Relaxed point defects in Al2C3N6 (R-3c)

Each is one defect in a periodic cell, named by the atoms that it adds and removes. Nearby atoms may have rearranged, and its site needn't be the most stable one. Unless it was free, the lattice is the bulk crystal's, which may come from another functional.

One N vacancy (Al16C24N47, charge -3), loosely relaxed in r2SCAN:
87
Lattice="-10.8581 0 0 -5.4291 -9.4034 0 -5.4291 -3.1345 9.1568" pbc="T T T"
Al -8.17 -1.592 0.023
Al -5.346 -6.172 0.079
Al -2.747 -1.573 0.082
N -12.976 -9.443 1.02
N -7.411 -9.412 1.023
N -4.773 -4.629 1.04
N -15.224 -7.569 1.122
N -9.843 -7.632 1.14
N -12.485 -6.567 1.066
N -6.997 -6.616 1.085
N -10.209 -4.758 1.074
N -12.528 -2.931 1.083
N -7.105 -2.894 1.095
N -9.826 -1.863 1.09
N -4.316 -1.757 1.211
C -12.686 -9.275 2.206
C -7.186 -9.286 2.226
C -4.504 -4.623 2.246
C -9.828 -7.87 2.329
C -15.228 -7.81 2.326
C -12.668 -6.36 2.265
C -7.255 -6.402 2.258
C -10.02 -4.641 2.273
C -12.574 -3.13 2.287
C -7.153 -3.125 2.296
C -9.995 -1.678 2.289
C -4.59 -1.654 2.398
N -6.984 -9.11 3.42
N -12.444 -9.036 3.362
N -7.535 -6.245 3.443
N -4.296 -4.626 3.424
N -15.165 -8.054 3.513
N -9.744 -8.127 3.533
N -12.874 -6.22 3.461
N -9.853 -4.459 3.473
N -7.167 -3.353 3.497
N -12.56 -3.326 3.492
N -10.191 -1.557 3.485
N -4.921 -1.568 3.577
Al -13.624 -4.705 4.521
Al -8.171 -4.706 4.519
Al -16.087 -9.352 4.648
Al -8.101 -7.868 4.587
Al -10.89 -3.104 4.608
Al -10.964 -9.317 4.668
Al -13.421 -7.89 4.728
Al -5.778 -2.707 4.929
N -16.88 -10.933 5.639
N -17.282 -8.023 5.649
N -14.491 -9.177 5.676
N -9.028 -9.163 5.716
N -11.819 -7.95 5.742
N -8.725 -6.274 5.675
N -14.177 -6.243 5.672
N -11.985 -4.376 5.67
N -6.586 -4.339 5.719
N -9.268 -3.408 5.668
N -14.794 -3.328 5.659
N -11.762 -10.634 5.793
C -17.154 -10.891 6.828
C -14 -9.649 6.824
C -11.929 -4.707 6.844
C -9.112 -9.436 6.89
C -17.107 -7.925 6.852
C -14.423 -6.192 6.861
C -9.014 -6.18 6.859
C -6.489 -4.694 6.884
C -8.999 -3.27 6.851
C -14.541 -3.228 6.851
C -12.407 -10.033 6.954
C -11.9 -8.528 6.952
N -17.384 -10.798 8.02
N -14.613 -9.796 8.001
N -9.251 -6.012 8.049
N -11.951 -5.014 8.024
N -14.248 -3.181 8.041
N -8.669 -3.196 8.023
N -9.244 -9.746 8.074
N -11.548 -8.013 8.115
N -16.903 -7.883 8.056
N -14.635 -6.071 8.063
N -6.477 -5.032 8.055
Al -13.388 -10.921 8.877
Al -10.972 -6.44 8.988
Al -19.017 -11.003 9.115
Al -16.171 -9.515 9.093
Al -16.285 -6.333 9.106

One N vacancy (Al16C24N47, charge +1), loosely relaxed in r2SCAN:
87
Lattice="-10.8581 0 0 -5.4291 -9.4034 0 -5.4291 -3.1345 9.1568" pbc="T T T"
Al -10.833 -6.263 0
Al -8.155 -1.568 0.04
Al -2.714 -1.588 0.048
Al -5.262 -6.13 0.121
N -6.984 -6.612 0.945
N -7.484 -9.419 1.04
N -9.766 -7.579 1.04
N -12.942 -9.414 1.088
N -15.177 -7.529 1.09
N -12.477 -6.52 1.09
N -10.216 -4.711 1.066
N -4.771 -4.608 1.115
N -12.528 -2.903 1.082
N -7.1 -2.874 1.118
N -9.815 -1.812 1.082
N -4.365 -1.8 1.239
C -7.243 -6.402 2.141
C -7.265 -9.318 2.24
C -9.792 -7.795 2.233
C -12.71 -9.281 2.275
C -15.252 -7.813 2.279
C -12.707 -6.339 2.278
C -10.003 -4.619 2.266
C -4.566 -4.537 2.322
C -12.566 -3.137 2.283
C -7.146 -3.114 2.316
C -10.007 -1.663 2.278
C -4.632 -1.636 2.42
N -7.523 -6.259 3.321
N -7.084 -9.163 3.438
N -9.752 -8.012 3.438
N -12.505 -9.077 3.465
N -15.252 -8.084 3.465
N -12.978 -6.23 3.466
N -9.82 -4.471 3.467
N -4.394 -4.411 3.515
N -12.54 -3.37 3.482
N -7.128 -3.358 3.515
N -10.233 -1.571 3.475
N -4.947 -1.523 3.616
Al -10.825 -9.199 4.441
Al -16.28 -9.417 4.516
Al -8.156 -4.721 4.503
Al -13.586 -7.81 4.606
Al -8.101 -7.837 4.578
Al -13.578 -4.675 4.554
Al -10.862 -3.138 4.604
Al -5.483 -3.149 4.69
N -9.24 -9.161 5.646
N -14.617 -9.148 5.635
N -17.341 -8.094 5.642
N -6.489 -4.541 5.629
N -16.901 -10.975 5.652
N -11.905 -8.114 5.675
N -14.184 -6.261 5.664
N -8.733 -6.297 5.662
N -11.922 -4.43 5.686
N -14.668 -3.354 5.698
N -9.211 -3.411 5.675
N -11.646 -11.259 6.208
C -17.133 -10.877 6.846
C -14.552 -9.419 6.822
C -9.207 -9.417 6.837
C -17.126 -7.936 6.836
C -6.457 -4.771 6.831
C -11.691 -7.974 6.874
C -14.419 -6.172 6.861
C -8.998 -6.18 6.854
C -11.877 -4.694 6.877
C -9.024 -3.268 6.869
C -14.448 -3.21 6.891
C -11.987 -11.044 7.312
N -17.328 -10.714 8.042
N -14.558 -9.682 8.015
N -9.225 -9.673 8.036
N -16.87 -7.842 8.026
N -9.226 -5.997 8.046
N -6.484 -4.982 8.031
N -11.45 -7.879 8.065
N -14.618 -6.019 8.055
N -11.907 -4.956 8.072
N -8.789 -3.173 8.069
N -14.189 -3.125 8.08
Al -13.558 -11.018 9.042
Al -18.97 -10.97 9.104
Al -16.281 -6.273 9.103
Al -10.872 -6.224 9.137

One N vacancy (Al16C24N47, charge -1), loosely relaxed in r2SCAN:
87
Lattice="-10.8581 0 0 -5.4291 -9.4034 0 -5.4291 -3.1345 9.1568" pbc="T T T"
Al -10.848 -6.282 0.033
Al -5.361 -6.178 0.007
Al -2.708 -1.603 0.044
Al -8.134 -1.565 0.053
N -7.042 -6.635 0.918
N -7.517 -9.451 1.083
N -12.952 -9.402 1.116
N -15.239 -7.567 1.071
N -9.814 -7.608 1.081
N -12.504 -6.529 1.101
N -10.213 -4.722 1.055
N -4.803 -4.692 1.121
N -12.515 -2.92 1.08
N -7.074 -2.874 1.089
N -9.8 -1.834 1.107
N -4.356 -1.845 1.15
C -7.268 -6.421 2.126
C -7.279 -9.356 2.279
C -12.723 -9.294 2.313
C -9.853 -7.865 2.28
C -15.285 -7.826 2.266
C -12.727 -6.338 2.289
C -9.99 -4.634 2.256
C -4.586 -4.585 2.322
C -7.15 -3.152 2.282
C -12.564 -3.142 2.282
C -9.99 -1.677 2.303
C -4.61 -1.656 2.339
N -7.532 -6.305 3.318
N -7.073 -9.188 3.475
N -12.536 -9.1 3.507
N -15.25 -8.084 3.461
N -9.804 -8.112 3.474
N -12.984 -6.225 3.478
N -9.817 -4.478 3.456
N -4.403 -4.406 3.515
N -12.534 -3.365 3.484
N -7.128 -3.392 3.481
N -10.221 -1.582 3.501
N -4.913 -1.557 3.528
Al -16.265 -9.415 4.524
Al -8.142 -4.726 4.492
Al -10.883 -9.366 4.577
Al -8.124 -7.859 4.583
Al -13.589 -7.805 4.619
Al -13.599 -4.664 4.552
Al -10.868 -3.159 4.611
Al -5.485 -3.105 4.675
N -17.32 -8.1 5.649
N -8.707 -6.283 5.634
N -16.888 -10.987 5.668
N -14.609 -9.15 5.658
N -9.176 -9.14 5.693
N -11.919 -8.005 5.676
N -14.229 -6.251 5.65
N -11.941 -4.44 5.681
N -6.514 -4.437 5.69
N -14.668 -3.358 5.714
N -9.218 -3.42 5.668
N -11.497 -10.875 5.916
C -14.551 -9.435 6.844
C -17.115 -7.942 6.844
C -8.98 -6.178 6.828
C -17.128 -10.889 6.861
C -9.138 -9.383 6.884
C -11.704 -7.907 6.874
C -14.438 -6.166 6.854
C -11.878 -4.695 6.877
C -6.45 -4.693 6.883
C -9.006 -3.253 6.855
C -14.46 -3.21 6.909
C -11.708 -10.709 7.106
N -14.579 -9.712 8.034
N -16.874 -7.855 8.039
N -9.21 -5.997 8.018
N -8.735 -3.154 8.047
N -17.331 -10.718 8.055
N -9.178 -9.65 8.083
N -11.454 -7.805 8.072
N -14.613 -6.021 8.053
N -6.485 -4.992 8.073
N -11.898 -4.943 8.074
N -14.183 -3.138 8.101
Al -13.65 -11.05 9.121
Al -18.991 -10.977 9.12
Al -16.274 -6.279 9.104
Al -10.858 -6.251 9.13

One N vacancy (Al16C24N47, charge -2, atomic moments summing to 0.5 μB), loosely relaxed in r2SCAN:
87
Lattice="-10.8581 0 0 -5.4291 -9.4034 0 -5.4291 -3.1345 9.1568" pbc="T T T"
Al -8.279 -7.935 0.018
Al -8.17 -1.59 0.022
Al -5.316 -6.174 0.102
Al -2.76 -1.648 0.075
N -12.961 -9.446 1.034
N -7.005 -6.73 1.035
N -7.528 -9.485 1.109
N -15.202 -7.568 1.128
N -9.847 -7.645 1.125
N -12.472 -6.556 1.067
N -10.187 -4.764 1.079
N -4.804 -4.649 1.072
N -12.529 -2.967 1.072
N -7.132 -2.915 1.09
N -9.832 -1.85 1.094
N -4.371 -1.835 1.168
C -12.679 -9.279 2.22
C -7.239 -6.45 2.209
C -7.245 -9.344 2.299
C -9.826 -7.852 2.329
C -15.221 -7.816 2.331
C -12.676 -6.348 2.262
C -10 -4.638 2.277
C -4.526 -4.608 2.276
C -12.568 -3.146 2.281
C -7.159 -3.121 2.293
C -9.994 -1.672 2.295
C -4.614 -1.669 2.357
N -12.439 -9.038 3.379
N -7.503 -6.242 3.388
N -6.996 -9.133 3.473
N -15.17 -8.06 3.518
N -9.735 -8.073 3.522
N -12.906 -6.21 3.454
N -4.311 -4.558 3.452
N -9.831 -4.449 3.478
N -12.551 -3.322 3.487
N -7.148 -3.333 3.5
N -10.181 -1.555 3.493
N -4.9 -1.527 3.543
Al -13.616 -4.683 4.524
Al -8.148 -4.694 4.509
Al -10.914 -9.264 4.633
Al -8.067 -7.844 4.612
Al -10.884 -3.104 4.611
Al -16.07 -9.361 4.661
Al -13.435 -7.859 4.717
Al -5.748 -2.724 4.874
N -16.874 -10.932 5.643
N -17.265 -8.006 5.65
N -8.696 -6.258 5.645
N -11.751 -10.607 5.732
N -14.491 -9.159 5.718
N -9.052 -9.137 5.709
N -11.787 -7.867 5.699
N -14.184 -6.219 5.666
N -11.985 -4.367 5.675
N -6.575 -4.312 5.728
N -9.263 -3.403 5.697
N -14.804 -3.263 5.67
C -12.41 -9.935 6.743
C -17.141 -10.889 6.832
C -13.972 -9.68 6.834
C -9 -6.192 6.83
C -11.925 -4.714 6.845
C -9.114 -9.426 6.884
C -11.87 -8.481 6.89
C -17.083 -7.917 6.851
C -14.426 -6.173 6.858
C -6.486 -4.677 6.892
C -9.011 -3.28 6.882
C -14.54 -3.195 6.862
N -17.364 -10.79 8.026
N -14.559 -9.863 8.021
N -9.245 -6.059 8.021
N -11.943 -5.031 8.023
N -14.227 -3.176 8.048
N -9.232 -9.751 8.063
N -11.522 -8.047 8.085
N -16.87 -7.881 8.053
N -14.632 -6.058 8.06
N -6.484 -5.032 8.059
N -8.702 -3.232 8.066
Al -10.966 -6.447 8.991
Al -18.998 -11.005 9.118
Al -16.192 -9.476 9.069
Al -16.271 -6.324 9.11

One Al vacancy (Al15C24N48, charge -3), loosely relaxed in r2SCAN:
87
Lattice="-10.8581 0 0 -5.4291 -9.4034 0 -5.4291 -3.1345 9.1568" pbc="T T T"
Al -10.861 -6.271 0.003
Al -5.423 -6.306 0.034
Al -8.179 -1.556 0.033
Al -2.686 -1.539 0.034
N -7.497 -9.4 0.979
N -15.246 -7.61 0.979
N -9.83 -1.792 0.981
N -12.97 -9.428 1.108
N -9.821 -7.59 1.145
N -7.067 -6.523 1.113
N -10.234 -4.707 1.143
N -4.811 -4.708 1.086
N -12.538 -2.861 1.109
N -7.104 -2.881 1.092
N -4.374 -1.815 1.085
N -12.526 -6.506 1.151
C -7.368 -9.248 2.218
C -15.178 -7.797 2.217
C -10.022 -1.758 2.22
C -12.706 -9.333 2.295
C -9.873 -7.806 2.341
C -12.685 -6.352 2.347
C -7.279 -6.342 2.301
C -10.02 -4.646 2.339
C -4.579 -4.62 2.281
C -12.585 -3.134 2.297
C -7.142 -3.126 2.286
C -4.565 -1.659 2.28
N -7.285 -9.03 3.383
N -15.031 -7.978 3.383
N -10.247 -1.795 3.387
N -12.466 -9.176 3.482
N -9.864 -8.015 3.543
N -12.869 -6.256 3.55
N -7.534 -6.214 3.488
N -9.843 -4.534 3.541
N -4.382 -4.468 3.476
N -12.567 -3.42 3.484
N -7.109 -3.373 3.482
N -4.793 -1.565 3.475
Al -10.829 -9.379 4.531
Al -13.561 -4.732 4.536
Al -8.181 -4.693 4.533
Al -13.598 -7.89 4.615
Al -8.088 -7.837 4.614
Al -10.889 -3.086 4.614
Al -5.43 -3.132 4.604
N -11.453 -10.969 5.642
N -9.176 -9.171 5.641
N -14.209 -6.275 5.634
N -6.492 -4.429 5.642
N -14.636 -3.406 5.645
N -9.187 -3.359 5.639
N -11.826 -8.036 5.657
N -8.841 -6.229 5.659
N -11.901 -4.542 5.659
N -17.041 -11.253 5.808
N -14.303 -9.132 5.814
N -17.512 -7.825 5.814
C -11.719 -10.86 6.832
C -9.143 -9.403 6.838
C -14.428 -6.189 6.831
C -6.454 -4.715 6.832
C -14.408 -3.229 6.835
C -9.004 -3.214 6.836
C -11.664 -7.908 6.855
C -9.035 -6.15 6.856
C -11.873 -4.75 6.856
C -17.178 -10.995 6.959
C -14.462 -9.38 6.965
C -17.218 -7.837 6.966
N -11.937 -10.695 8.017
N -9.188 -9.635 8.034
N -14.608 -6.036 8.027
N -6.488 -4.987 8.016
N -14.155 -3.122 8.019
N -8.783 -3.136 8.032
N -11.471 -7.829 8.063
N -9.202 -6.018 8.064
N -11.904 -4.961 8.063
N -17.353 -10.693 8.159
N -14.639 -9.683 8.163
N -16.868 -7.837 8.164
Al -13.6 -10.977 9.132
Al -18.99 -10.946 9.129
Al -16.271 -6.287 9.128
Al -10.863 -6.27 9.11

One Al vacancy (Al15C24N48, charge -2, atomic moments summing to 0.7 μB), loosely relaxed in r2SCAN:
87
Lattice="-10.8581 0 0 -5.4291 -9.4034 0 -5.4291 -3.1345 9.1568" pbc="T T T"
Al -5.432 -6.293 0.019
Al -8.164 -1.559 0.026
Al -2.689 -1.556 0.022
N -7.485 -9.403 0.997
N -15.255 -7.618 0.997
N -9.826 -1.782 0.997
N -12.97 -9.418 1.097
N -9.825 -7.603 1.136
N -12.528 -6.503 1.148
N -7.072 -6.529 1.105
N -10.233 -4.712 1.14
N -4.817 -4.715 1.08
N -12.528 -2.865 1.103
N -7.099 -2.877 1.091
N -4.364 -1.815 1.086
C -7.349 -9.253 2.23
C -15.195 -7.804 2.231
C -10.021 -1.742 2.232
C -12.703 -9.327 2.285
C -9.866 -7.819 2.332
C -12.694 -6.358 2.344
C -7.285 -6.339 2.292
C -10.019 -4.639 2.335
C -4.587 -4.626 2.276
C -12.583 -3.145 2.291
C -7.139 -3.121 2.287
C -4.558 -1.66 2.282
N -7.279 -9.036 3.399
N -15.048 -7.966 3.403
N -10.243 -1.782 3.402
N -12.465 -9.174 3.472
N -9.845 -8.035 3.534
N -12.893 -6.269 3.545
N -7.536 -6.208 3.479
N -9.839 -4.513 3.536
N -4.391 -4.475 3.471
N -12.57 -3.43 3.477
N -7.108 -3.366 3.482
N -4.789 -1.567 3.477
Al -10.829 -9.387 4.539
Al -13.577 -4.735 4.544
Al -8.176 -4.683 4.539
Al -13.574 -7.89 4.633
Al -8.107 -7.814 4.62
Al -10.894 -3.105 4.622
Al -5.427 -3.136 4.61
N -11.451 -10.97 5.646
N -9.171 -9.161 5.647
N -14.208 -6.286 5.65
N -6.492 -4.431 5.65
N -11.824 -8.044 5.661
N -8.835 -6.226 5.657
N -11.91 -4.544 5.654
N -14.633 -3.405 5.655
N -9.196 -3.362 5.655
N -17.047 -11.249 5.797
N -14.311 -9.147 5.794
N -17.508 -7.826 5.795
C -11.72 -10.862 6.834
C -9.143 -9.402 6.842
C -14.428 -6.193 6.845
C -6.45 -4.712 6.839
C -14.408 -3.229 6.844
C -9.005 -3.214 6.85
C -17.181 -10.984 6.947
C -14.473 -9.38 6.949
C -11.662 -7.91 6.859
C -17.212 -7.837 6.948
C -9.031 -6.15 6.855
C -11.876 -4.75 6.852
N -11.94 -10.694 8.019
N -9.192 -9.643 8.037
N -14.609 -6.033 8.041
N -6.48 -4.981 8.026
N -14.155 -3.122 8.03
N -8.775 -3.133 8.046
N -17.353 -10.684 8.147
N -16.877 -7.83 8.148
N -11.471 -7.827 8.067
N -9.196 -6.022 8.062
N -11.9 -4.955 8.06
N -14.643 -9.666 8.151
Al -18.986 -10.955 9.11
Al -13.601 -10.961 9.111
Al -16.272 -6.283 9.123
Al -10.86 -6.266 9.106
Al -16.29 -9.405 9.153

One C vacancy (Al16C23N48, charge -2), loosely relaxed in r2SCAN:
87
Lattice="-10.8581 0 0 -5.4291 -9.4034 0 -5.4291 -3.1345 9.1568" pbc="T T T"
Al -13.584 -7.83 0.044
Al -5.412 -6.258 0.09
Al -8.164 -1.549 0.072
Al -2.642 -1.509 0.05
N -9.724 -7.525 0.922
N -12.479 -6.526 0.994
N -7.105 -6.405 1.021
N -10.221 -4.712 1.061
N -4.771 -4.662 1.108
N -12.531 -2.93 1.085
N -7.066 -2.855 1.099
N -9.8 -1.84 1.126
N -4.345 -1.781 1.072
N -7.372 -9.581 1.201
N -12.993 -9.412 1.159
N -15.233 -7.523 1.282
C -9.784 -7.849 2.102
C -12.635 -6.269 2.197
C -7.318 -6.318 2.217
C -10.001 -4.607 2.253
C -4.537 -4.602 2.305
C -12.558 -3.135 2.29
C -7.103 -3.133 2.287
C -10 -1.663 2.327
C -4.535 -1.665 2.275
C -12.747 -9.354 2.36
C -7.206 -9.401 2.378
C -15.214 -7.824 2.48
N -9.8 -8.151 3.3
N -7.563 -6.262 3.42
N -12.802 -6.087 3.373
N -4.345 -4.485 3.507
N -9.8 -4.43 3.454
N -7.069 -3.411 3.475
N -12.531 -3.34 3.494
N -10.22 -1.558 3.519
N -4.768 -1.607 3.472
N -12.533 -9.265 3.556
N -7.05 -9.147 3.581
N -15.153 -8.148 3.661
Al -10.842 -9.412 4.487
Al -8.153 -7.846 4.534
Al -13.5 -4.759 4.526
Al -8.161 -4.719 4.506
Al -5.401 -3.179 4.623
Al -10.848 -3.123 4.599
Al -16.284 -9.416 4.805
Al -13.757 -8.183 5.067
N -8.834 -6.269 5.621
N -17.002 -11.066 5.667
N -11.437 -11.031 5.656
N -9.244 -9.127 5.673
N -11.92 -8.19 5.725
N -17.476 -7.996 5.698
N -14.081 -6.301 5.687
N -11.859 -4.47 5.675
N -6.475 -4.493 5.658
N -14.617 -3.44 5.709
N -9.186 -3.395 5.676
N -14.881 -9.179 6.134
C -11.689 -10.859 6.834
C -9.023 -6.146 6.824
C -17.242 -10.975 6.858
C -9.208 -9.403 6.867
C -11.687 -7.943 6.901
C -17.242 -7.832 6.88
C -14.375 -6.186 6.872
C -11.854 -4.684 6.875
C -6.422 -4.72 6.86
C -14.455 -3.257 6.909
C -8.945 -3.217 6.86
N -14.879 -9.621 7.589
N -17.477 -10.812 8.04
N -11.922 -10.611 8.009
N -9.184 -5.961 8.023
N -8.65 -3.098 8.045
N -9.241 -9.679 8.062
N -11.434 -7.772 8.079
N -17.001 -7.741 8.07
N -14.615 -6.01 8.057
N -11.908 -4.91 8.076
N -6.428 -4.935 8.06
N -14.267 -3.135 8.111
Al -13.762 -10.616 8.666
Al -16.278 -9.395 8.927
Al -16.276 -6.28 9.137
Al -10.826 -6.221 9.11

One C vacancy (Al16C23N48, charge -1, atomic moments summing to 0.6 μB), loosely relaxed in r2SCAN:
87
Lattice="-10.8581 0 0 -5.4291 -9.4034 0 -5.4291 -3.1345 9.1568" pbc="T T T"
Al -13.575 -7.834 0.039
Al -2.666 -1.478 0.041
Al -5.397 -6.252 0.086
Al -8.164 -1.573 0.08
N -9.723 -7.498 0.901
N -12.491 -6.539 1.019
N -7.122 -6.405 0.998
N -10.228 -4.722 1.034
N -4.767 -4.661 1.097
N -12.539 -2.894 1.091
N -7.067 -2.865 1.101
N -4.358 -1.755 1.075
N -7.412 -9.515 1.172
N -12.999 -9.42 1.177
N -9.806 -1.849 1.151
N -15.234 -7.531 1.303
C -9.788 -7.835 2.083
C -12.656 -6.31 2.226
C -7.335 -6.313 2.2
C -10.008 -4.609 2.229
C -4.541 -4.612 2.296
C -12.569 -3.133 2.29
C -7.101 -3.133 2.292
C -10.005 -1.661 2.347
C -4.541 -1.654 2.28
C -12.762 -9.358 2.376
C -7.228 -9.364 2.352
C -15.217 -7.84 2.495
N -9.804 -8.145 3.275
N -7.572 -6.252 3.399
N -12.84 -6.158 3.406
N -9.809 -4.422 3.426
N -4.356 -4.51 3.501
N -12.539 -3.372 3.489
N -7.068 -3.4 3.483
N -4.766 -1.606 3.48
N -10.225 -1.548 3.542
N -12.549 -9.264 3.578
N -7.064 -9.137 3.559
N -15.149 -8.177 3.677
Al -10.827 -9.419 4.492
Al -8.148 -7.837 4.539
Al -13.525 -4.791 4.536
Al -8.167 -4.696 4.497
Al -5.391 -3.198 4.624
Al -10.874 -3.14 4.596
Al -16.326 -9.412 4.752
Al -13.684 -8.215 5.014
N -8.822 -6.263 5.601
N -17.006 -11.043 5.658
N -11.413 -11.038 5.651
N -9.219 -9.125 5.672
N -11.884 -8.189 5.73
N -17.435 -8.004 5.692
N -14.109 -6.387 5.714
N -11.877 -4.484 5.669
N -6.49 -4.492 5.656
N -14.611 -3.475 5.737
N -9.204 -3.383 5.659
N -14.816 -9.243 6.183
C -11.66 -10.864 6.83
C -9.016 -6.125 6.803
C -8.962 -3.17 6.838
C -17.231 -10.957 6.852
C -9.181 -9.401 6.868
C -17.234 -7.85 6.883
C -11.657 -7.939 6.905
C -14.391 -6.235 6.898
C -11.869 -4.692 6.872
C -6.44 -4.712 6.859
C -14.442 -3.275 6.933
N -14.816 -9.559 7.553
N -17.43 -10.805 8.043
N -11.888 -10.612 8.005
N -9.184 -5.922 7.999
N -8.68 -3.017 8.022
N -9.216 -9.677 8.064
N -17.008 -7.764 8.076
N -11.409 -7.765 8.084
N -14.632 -6.023 8.077
N -11.919 -4.911 8.074
N -6.449 -4.921 8.061
N -14.247 -3.138 8.135
Al -13.687 -10.592 8.721
Al -16.326 -9.394 8.983
Al -16.304 -6.264 9.138
Al -10.822 -6.202 9.111

One interstitial N atom (Al16C24N49, charge +1), loosely relaxed in r2SCAN:
89
Lattice="-10.8581 0 0 -5.4291 -9.4034 0 -5.4291 -3.1345 9.1568" pbc="T T T"
Al -5.443 -6.292 0.049
Al -8.208 -1.546 0.01
Al -2.831 -1.579 0.059
N -12.455 -6.515 1.047
N -9.908 -1.742 1.031
N -7.612 -9.458 1.146
N -12.992 -9.413 1.085
N -15.215 -7.576 1.107
N -9.814 -7.474 1.121
N -8.976 -4.798 1.15
N -4.879 -4.712 1.104
N -10.157 -4.222 1.148
N -12.598 -2.9 1.077
N -7.219 -2.885 1.118
N -4.487 -1.84 1.091
N -7.026 -6.656 1.156
C -12.656 -6.361 2.247
C -10.039 -1.616 2.247
C -12.708 -9.31 2.271
C -7.317 -9.339 2.325
C -15.244 -7.828 2.301
C -9.837 -7.756 2.318
C -7.193 -6.439 2.346
C -4.571 -4.6 2.282
C -12.544 -3.152 2.271
C -7.138 -3.093 2.327
C -4.606 -1.648 2.291
C -9.647 -4.539 2.367
N -12.905 -6.268 3.437
N -12.464 -9.138 3.457
N -7.055 -9.145 3.504
N -15.208 -8.08 3.495
N -9.766 -8.043 3.496
N -7.416 -6.27 3.535
N -4.306 -4.423 3.461
N -12.427 -3.42 3.458
N -7.019 -3.351 3.51
N -10.183 -1.554 3.453
N -4.744 -1.519 3.497
N -9.692 -4.467 3.596
Al -16.242 -9.403 4.522
Al -13.511 -4.707 4.513
Al -10.819 -9.385 4.551
Al -13.529 -7.831 4.599
Al -8.038 -4.714 4.607
Al -10.8 -3.173 4.619
Al -5.345 -3.096 4.61
Al -8.081 -7.831 4.659
N -16.876 -10.995 5.613
N -14.146 -6.268 5.647
N -14.542 -3.368 5.641
N -11.416 -10.96 5.682
N -14.563 -9.168 5.657
N -9.154 -9.125 5.686
N -17.281 -8.118 5.739
N -11.878 -8.073 5.661
N -8.664 -6.264 5.714
N -11.848 -4.469 5.68
N -6.37 -4.421 5.668
N -9.136 -3.355 5.714
C -17.184 -10.948 6.786
C -14.569 -9.456 6.839
C -14.466 -6.156 6.82
C -14.416 -3.222 6.846
C -11.698 -10.893 6.869
C -9.153 -9.387 6.879
C -17.089 -7.988 6.934
C -11.731 -7.947 6.868
C -9.005 -6.186 6.886
C -11.884 -4.728 6.872
C -6.462 -4.654 6.857
C -9.007 -3.22 6.92
N -17.432 -10.843 7.982
N -14.661 -9.752 8.025
N -14.744 -5.97 7.998
N -6.627 -4.924 8.036
N -11.931 -10.764 8.063
N -9.217 -9.656 8.069
N -16.86 -7.908 8.143
N -11.552 -7.873 8.075
N -9.289 -6.044 8.063
N -11.994 -4.998 8.061
N -14.268 -3.132 8.055
N -8.845 -3.141 8.13
Al -16.364 -9.673 9.009
Al -16.434 -6.14 9.005
Al -19.069 -11.002 9.107
Al -13.56 -11.007 9.145
Al -10.941 -6.306 9.117

One interstitial N atom (Al16C24N49, charge +3), loosely relaxed in r2SCAN:
89
Lattice="-10.8581 0 0 -5.4291 -9.4034 0 -5.4291 -3.1345 9.1568" pbc="T T T"
Al -2.675 -1.676 0.093
Al -8.148 -1.531 0.053
N -8.289 -5.133 0.4
N -7.331 -5.801 1.04
N -9.371 -4.755 1.018
N -13.07 -9.361 1.119
N -7.542 -9.39 1.116
N -15.405 -7.482 1.123
N -9.749 -7.549 1.084
N -12.476 -6.532 1.084
N -4.832 -4.659 1.099
N -12.419 -2.989 1.088
N -9.794 -1.923 1.121
N -4.302 -1.857 1.145
N -7.053 -2.765 1.193
C -12.772 -9.285 2.303
C -7.3 -9.286 2.312
C -15.367 -7.764 2.314
C -9.809 -7.826 2.292
C -12.691 -6.351 2.278
C -7.399 -6.11 2.306
C -9.605 -4.736 2.307
C -4.588 -4.573 2.297
C -12.507 -3.193 2.292
C -10.015 -1.722 2.308
C -4.555 -1.664 2.328
C -7.135 -3.068 2.368
N -7.351 -6.43 3.433
N -9.963 -4.513 3.402
N -12.524 -9.148 3.488
N -7.089 -9.137 3.509
N -15.258 -8.066 3.492
N -9.782 -8.062 3.476
N -12.959 -6.241 3.463
N -4.391 -4.42 3.491
N -12.542 -3.381 3.496
N -7.148 -3.409 3.55
N -10.25 -1.597 3.498
N -4.852 -1.537 3.509
Al -16.268 -9.391 4.524
Al -10.898 -9.378 4.562
Al -13.57 -7.812 4.594
Al -13.59 -4.7 4.55
Al -8.118 -7.92 4.712
Al -10.978 -3.083 4.659
Al -5.377 -3.073 4.661
Al -8.038 -4.578 4.77
N -16.96 -10.93 5.641
N -14.587 -9.176 5.632
N -14.207 -6.273 5.645
N -8.661 -6.236 5.623
N -9.213 -9.154 5.683
N -11.905 -8.034 5.653
N -11.924 -4.435 5.703
N -6.413 -4.383 5.731
N -14.602 -3.351 5.692
N -9.272 -3.386 5.653
N -11.483 -10.938 5.796
N -17.326 -8.107 5.803
C -17.275 -10.914 6.816
C -14.634 -9.561 6.778
C -11.694 -7.854 6.841
C -14.409 -6.163 6.842
C -8.945 -6.183 6.831
C -9.186 -9.404 6.878
C -11.875 -4.668 6.903
C -6.396 -4.665 6.918
C -9.064 -3.335 6.857
C -14.475 -3.222 6.901
C -11.771 -10.815 6.975
C -17.063 -7.976 6.987
N -14.785 -9.973 7.926
N -17.515 -10.846 8.011
N -11.441 -7.747 8.033
N -9.165 -6.075 8.02
N -14.593 -5.983 8.038
N -8.79 -3.335 8.042
N -9.231 -9.646 8.071
N -6.463 -4.956 8.095
N -11.887 -4.893 8.105
N -14.324 -3.141 8.111
N -12.03 -10.626 8.174
N -16.749 -7.914 8.184
Al -13.717 -11.205 8.984
Al -16.401 -9.699 9.039
Al -16.238 -6.2 9.042
Al -10.829 -9.28 9.129
Al -10.844 -6.217 9.133
Al -19.141 -10.994 9.151
